Relaxed structures from a DFT study of ZnCl adsorbed on Mo(110)

They can include metastable forms and reference structures, such as a clean host or a free molecule. Learned potentials proposed many of the starting structures, and made any amorphous part.

A slab (ClMo64Zn), relaxed in rev-vdW-DF2 with the first 32 atoms held:
66
Lattice="10.9074 0 0 -3.6358 10.2836 0 0 0 25" pbc="T T F"
Mo 0 0 6
Mo 2.727 0 6
Mo 5.454 0 6
Mo 8.181 0 6
Mo -0.909 2.571 6
Mo 1.818 2.571 6
Mo 4.545 2.571 6
Mo 7.272 2.571 6
Mo -1.818 5.142 6
Mo 0.909 5.142 6
Mo 3.636 5.142 6
Mo 6.363 5.142 6
Mo -2.727 7.713 6
Mo 0 7.713 6
Mo 2.727 7.713 6
Mo 5.454 7.713 6
Mo 0.909 1.285 8.226
Mo 3.636 1.285 8.226
Mo 6.363 1.285 8.226
Mo 9.089 1.285 8.226
Mo 0 3.856 8.226
Mo 2.727 3.856 8.226
Mo 5.454 3.856 8.226
Mo 8.181 3.856 8.226
Mo -0.909 6.427 8.226
Mo 1.818 6.427 8.226
Mo 4.545 6.427 8.226
Mo 7.272 6.427 8.226
Mo -1.818 8.998 8.226
Mo 0.909 8.998 8.226
Mo 3.636 8.998 8.226
Mo 6.363 8.998 8.226
Mo 8.18 0.001 10.458
Mo 10.905 0 10.467
Mo 1.817 2.574 10.467
Mo 4.54 2.564 10.455
Mo 7.272 2.565 10.457
Mo 9.993 2.575 10.461
Mo -1.812 5.143 10.458
Mo 0.908 5.142 10.458
Mo 3.634 5.145 10.461
Mo 6.349 5.152 10.481
Mo -2.722 7.72 10.455
Mo 0.002 7.712 10.466
Mo 2.743 7.701 10.47
Mo 5.45 7.713 10.461
Mo -0.906 10.281 10.466
Mo 1.819 10.282 10.466
Mo 0.92 1.278 12.602
Mo 3.627 1.269 12.607
Mo 6.371 1.268 12.602
Mo 9.073 1.299 12.607
Mo 2.714 3.833 12.593
Mo 5.401 3.812 12.563
Mo 8.224 3.825 12.649
Mo -0.018 3.868 12.607
Mo -0.89 6.425 12.602
Mo 1.832 6.414 12.594
Mo 7.296 6.491 12.564
Mo -1.805 9.012 12.607
Mo 0.902 9.003 12.607
Mo 3.652 8.991 12.594
Mo 6.381 9.019 12.592
Mo 4.503 6.457 12.74
Zn 6.881 4.772 14.703
Cl 4.959 6.155 15.186

A slab (ClMo64Zn), relaxed in rev-vdW-DF2 with the first 32 atoms held:
66
Lattice="10.9074 0 0 -3.6358 10.2836 0 0 0 25" pbc="T T F"
Mo 0 0 6
Mo 2.727 0 6
Mo 5.454 0 6
Mo 8.181 0 6
Mo -0.909 2.571 6
Mo 1.818 2.571 6
Mo 4.545 2.571 6
Mo 7.272 2.571 6
Mo -1.818 5.142 6
Mo 0.909 5.142 6
Mo 3.636 5.142 6
Mo 6.363 5.142 6
Mo -2.727 7.713 6
Mo 0 7.713 6
Mo 2.727 7.713 6
Mo 5.454 7.713 6
Mo 0.909 1.285 8.226
Mo 3.636 1.285 8.226
Mo 6.363 1.285 8.226
Mo 9.089 1.285 8.226
Mo 0 3.856 8.226
Mo 2.727 3.856 8.226
Mo 5.454 3.856 8.226
Mo 8.181 3.856 8.226
Mo -0.909 6.427 8.226
Mo 1.818 6.427 8.226
Mo 4.545 6.427 8.226
Mo 7.272 6.427 8.226
Mo -1.818 8.998 8.226
Mo 0.909 8.998 8.226
Mo 3.636 8.998 8.226
Mo 6.363 8.998 8.226
Mo 0.007 0.008 10.449
Mo 3.631 5.133 10.449
Mo 2.728 -0.001 10.464
Mo 8.179 0.006 10.459
Mo -0.908 2.572 10.464
Mo 1.816 2.572 10.463
Mo 4.546 2.57 10.464
Mo 7.271 2.571 10.464
Mo 0.908 5.141 10.464
Mo 6.365 5.14 10.462
Mo 9.087 5.144 10.47
Mo -2.724 7.711 10.462
Mo 0 7.713 10.464
Mo 2.721 7.712 10.46
Mo 5.454 7.713 10.463
Mo 1.82 10.282 10.467
Mo 0.909 1.28 12.596
Mo 3.629 1.291 12.599
Mo 6.365 1.281 12.603
Mo 9.076 1.289 12.602
Mo 0.002 3.855 12.604
Mo 2.732 3.859 12.596
Mo 5.454 3.864 12.604
Mo 8.186 3.852 12.601
Mo -0.903 6.424 12.601
Mo 1.81 6.439 12.602
Mo 4.554 6.409 12.595
Mo 7.268 6.43 12.618
Mo -1.825 8.996 12.604
Mo 0.914 8.998 12.603
Mo 3.628 9.004 12.625
Mo 6.383 8.996 12.595
Zn 5.056 7.995 14.794
Cl 5.332 7.804 16.897

A slab (ClMo64Zn), relaxed in rev-vdW-DF2 with the first 32 atoms held:
66
Lattice="10.9074 0 0 -3.6358 10.2836 0 0 0 25" pbc="T T F"
Mo 0 0 6
Mo 2.727 0 6
Mo 5.454 0 6
Mo 8.181 0 6
Mo -0.909 2.571 6
Mo 1.818 2.571 6
Mo 4.545 2.571 6
Mo 7.272 2.571 6
Mo -1.818 5.142 6
Mo 0.909 5.142 6
Mo 3.636 5.142 6
Mo 6.363 5.142 6
Mo -2.727 7.713 6
Mo 0 7.713 6
Mo 2.727 7.713 6
Mo 5.454 7.713 6
Mo 0.909 1.285 8.226
Mo 3.636 1.285 8.226
Mo 6.363 1.285 8.226
Mo 9.089 1.285 8.226
Mo 0 3.856 8.226
Mo 2.727 3.856 8.226
Mo 5.454 3.856 8.226
Mo 8.181 3.856 8.226
Mo -0.909 6.427 8.226
Mo 1.818 6.427 8.226
Mo 4.545 6.427 8.226
Mo 7.272 6.427 8.226
Mo -1.818 8.998 8.226
Mo 0.909 8.998 8.226
Mo 3.636 8.998 8.226
Mo 6.363 8.998 8.226
Mo -0.001 7.713 10.448
Mo 5.47 7.716 10.45
Mo 7.263 10.276 10.45
Mo 5.443 0.004 10.459
Mo 8.175 0.001 10.466
Mo 1.821 2.563 10.452
Mo 4.544 2.571 10.462
Mo 7.271 2.572 10.453
Mo 9.995 2.576 10.46
Mo -1.808 5.141 10.466
Mo 0.917 5.14 10.476
Mo 3.638 5.147 10.473
Mo 6.366 5.147 10.462
Mo -2.724 7.711 10.462
Mo 2.731 7.71 10.481
Mo -0.909 10.274 10.454
Mo 0.871 1.256 12.573
Mo 3.654 1.297 12.634
Mo 6.367 1.283 12.613
Mo 9.074 1.294 12.608
Mo -0.01 3.837 12.629
Mo 5.533 3.805 12.601
Mo 8.185 3.861 12.605
Mo -0.904 6.417 12.607
Mo 4.605 6.39 12.635
Mo 7.241 6.431 12.615
Mo 1.727 6.506 12.636
Mo -1.798 8.986 12.596
Mo 0.913 9.006 12.608
Mo 3.64 9.016 12.584
Mo 6.365 8.994 12.592
Mo 2.773 3.884 12.651
Cl 3.081 5.676 14.538
Zn 1.94 2.315 14.663
